Relaxed surfaces of NdAlCo2 (R-3m)

Miller indices refer to the conventional cell with roughly a = 5.2 Å, c = 25.5 Å. A slab's termination, or an adsorbate's site, needn't be the most stable one. Unless it was free, the lattice is the bulk crystal's, which may come from another functional.

A (0001) slab with H added as an adsorbate (6 Al, 12 Co, 1 H and 6 Nd atoms, net moment 0.5 μB), relaxed in RPBE with the first 15 atoms held:
25
Lattice="5.3776 0 0 0 9.3143 0 0 0 23.4769" pbc="T T F"
Al 0 0.135 6.847
Nd 2.689 1.939 7.025
Nd 0 6.167 7.035
Co 1.501 8.458 8.439
Co 3.876 8.458 8.439
Co 2.689 6.094 8.524
Co 0 1.866 8.578
Co 1.32 3.97 8.636
Co 4.058 3.97 8.636
Al 0 9.301 10.23
Al 2.689 7.744 10.424
Nd 2.689 1.551 10.494
Nd 0 6.208 10.495
Al 2.689 4.672 10.564
Al 0 3.115 10.759
Co 1.321 8.46 12.343
Co 4.057 8.46 12.343
Co 0 1.221 12.406
Co 2.689 6.354 12.456
Co 1.422 4.032 12.552
Co 3.956 4.032 12.552
H 2.689 3.58 13.515
Nd 0 6.266 13.933
Nd 2.689 1.157 13.957
Al 0 2.943 14.123

A (0001) slab with H added as an adsorbate (6 Al, 12 Co, 1 H and 6 Nd atoms, net moment 0.6 μB), relaxed in RPBE with the first 15 atoms held:
25
Lattice="5.3776 0 0 0 9.3143 0 0 0 23.4769" pbc="T T F"
Al 0 0.135 6.847
Nd 2.689 1.939 7.025
Nd 0 6.167 7.035
Co 1.501 8.458 8.439
Co 3.876 8.458 8.439
Co 2.689 6.094 8.524
Co 0 1.866 8.578
Co 1.32 3.97 8.636
Co 4.058 3.97 8.636
Al 0 9.301 10.23
Al 2.689 7.744 10.424
Nd 2.689 1.551 10.494
Nd 0 6.208 10.495
Al 2.689 4.672 10.564
Al 0 3.115 10.759
Co 1.31 8.456 12.345
Co 4.068 8.456 12.345
Co 0 1.254 12.404
Co 2.689 6.338 12.458
Co 1.461 3.978 12.564
Co 3.917 3.978 12.564
H 2.689 4.842 13.46
Nd 2.689 1.161 13.948
Nd 0.001 6.258 13.931
Al 0 2.948 14.139

A (0001) slab with H added as an adsorbate (6 Al, 12 Co, 1 H and 6 Nd atoms, net moment 1 μB), relaxed in RPBE with the first 15 atoms held:
25
Lattice="5.3776 0 0 0 9.3143 0 0 0 23.4769" pbc="T T F"
Al 0 0.135 6.847
Nd 2.689 1.939 7.025
Nd 0 6.167 7.035
Co 1.501 8.458 8.439
Co 3.876 8.458 8.439
Co 2.689 6.094 8.524
Co 0 1.866 8.578
Co 1.32 3.97 8.636
Co 4.058 3.97 8.636
Al 0 9.301 10.23
Al 2.689 7.744 10.424
Nd 2.689 1.551 10.494
Nd 0 6.208 10.495
Al 2.689 4.672 10.564
Al 0 3.115 10.759
Co 1.306 8.468 12.328
Co 4.071 8.468 12.328
Co 0 1.269 12.404
Co 1.497 3.948 12.548
Co 3.881 3.948 12.548
Co 2.689 6.279 12.45
H 2.689 7.86 13.272
Nd 2.689 1.223 13.935
Nd 0 6.224 13.911
Al 0 2.974 14.153

A (0001) slab with N added as an adsorbate (6 Al, 12 Co, 1 N and 6 Nd atoms, net moment 3.1 μB), relaxed in RPBE with the first 15 atoms held:
25
Lattice="5.3776 0 0 0 9.3143 0 0 0 23.4769" pbc="T T F"
Al 0 0.135 6.847
Nd 2.689 1.939 7.025
Nd 0 6.167 7.035
Co 1.501 8.458 8.439
Co 3.876 8.458 8.439
Co 2.689 6.094 8.524
Co 0 1.866 8.578
Co 1.32 3.97 8.636
Co 4.058 3.97 8.636
Al 0 9.301 10.23
Al 2.689 7.744 10.424
Nd 2.689 1.551 10.494
Nd 0 6.208 10.495
Al 2.689 4.672 10.564
Al 0 3.115 10.759
Co 1.308 8.501 12.323
Co 4.07 8.501 12.323
Co 0 1.306 12.386
Co 1.5 3.973 12.542
Co 3.877 3.973 12.542
Co 2.689 6.26 12.485
N 2.689 7.87 13.39
Nd 0 6.293 13.914
Nd 2.689 1.172 13.971
Al 0 2.989 14.133

A (0001) slab (6 Al, 12 Co and 6 Nd atoms), relaxed in RPBE with the first 15 atoms held:
24
Lattice="5.3776 0 0 0 9.3143 0 0 0 23.4769" pbc="T T F"
Al 0 0.135 6.847
Nd 2.689 1.939 7.025
Nd 0 6.167 7.035
Co 1.501 8.458 8.439
Co 3.876 8.458 8.439
Co 2.689 6.094 8.524
Co 0 1.866 8.578
Co 1.32 3.97 8.636
Co 4.058 3.97 8.636
Al 0 9.301 10.23
Al 2.689 7.744 10.424
Nd 2.689 1.551 10.494
Nd 0 6.208 10.495
Al 2.689 4.672 10.564
Al 0 3.115 10.759
Co 0 1.236 12.407
Co 1.327 8.453 12.356
Co 4.051 8.453 12.356
Co 1.501 3.964 12.55
Co 3.876 3.964 12.55
Co 2.689 6.323 12.465
Nd 2.689 1.185 13.964
Nd 0 6.254 13.952
Al 0 2.972 14.14
